Relaxed structures: ScTe4

In ScTe4, every Te atom was replaced by S or Se. Each began in the structure of ScTe4, and the atoms and the lattice relaxed within its symmetry.

ScTe4 (P4/mcc), relaxed in PBEsol (VASP):
{"group": "P4/mcc", "cell": {"a": 6.293, "c": 7.572}, "sites": [["Sc", "2a", 0, 0, 0.25], ["Te", "8m", 0.1573, 0.3337, 0]]}

ScTe4 (P4/mcc), relaxed in WC (GPAW):
{"group": "P4/mcc", "cell": {"a": 6.284, "c": 7.542}, "sites": [["Sc", "2a", 0, 0, 0.25], ["Te", "8m", 0.1575, 0.3345, 0]]}

ScTe4 (P4/mcc), relaxed in OFR2 (VASP):
{"group": "P4/mcc", "cell": {"a": 6.339, "c": 7.637}, "sites": [["Sc", "2a", 0, 0, 0.25], ["Te", "8m", 0.1528, 0.3336, 0]]}

ScS4 (P4/mcc), relaxed in r2SCAN (VASP):
{"group": "P4/mcc", "cell": {"a": 5.438, "c": 6.838}, "sites": [["S", "8m", 0.1301, 0.3641, 0], ["Sc", "2a", 0, 0, 0.25]]}

ScS4 (P4/mcc), relaxed in PBEsol (VASP):
{"group": "P4/mcc", "cell": {"a": 5.343, "c": 6.731}, "sites": [["S", "8m", 0.1359, 0.3626, 0], ["Sc", "2a", 0, 0, 0.25]]}

ScS4 (P4/mcc), relaxed in WC (GPAW):
{"group": "P4/mcc", "cell": {"a": 5.342, "c": 6.731}, "sites": [["S", "8m", 0.1367, 0.3618, 0], ["Sc", "2a", 0, 0, 0.25]]}

ScS4 (P4/mcc), relaxed in OFR2 (VASP):
{"group": "P4/mcc", "cell": {"a": 5.387, "c": 6.756}, "sites": [["S", "8m", 0.1339, 0.3627, 0], ["Sc", "2a", 0, 0, 0.25]]}

ScSe4 (P4/mcc), relaxed in PBEsol (VASP):
{"group": "P4/mcc", "cell": {"a": 5.682, "c": 7.116}, "sites": [["Sc", "2a", 0, 0, 0.25], ["Se", "8m", 0.149, 0.3455, 0]]}

ScSe4 (P4/mcc), relaxed in WC (GPAW):
{"group": "P4/mcc", "cell": {"a": 5.683, "c": 7.099}, "sites": [["Sc", "2a", 0, 0, 0.25], ["Se", "8m", 0.1493, 0.3457, 0]]}

ScSe4 (P4/mcc), relaxed in OFR2 (VASP):
{"group": "P4/mcc", "cell": {"a": 5.731, "c": 7.124}, "sites": [["Sc", "2a", 0, 0, 0.25], ["Se", "8m", 0.1451, 0.3466, 0]]}
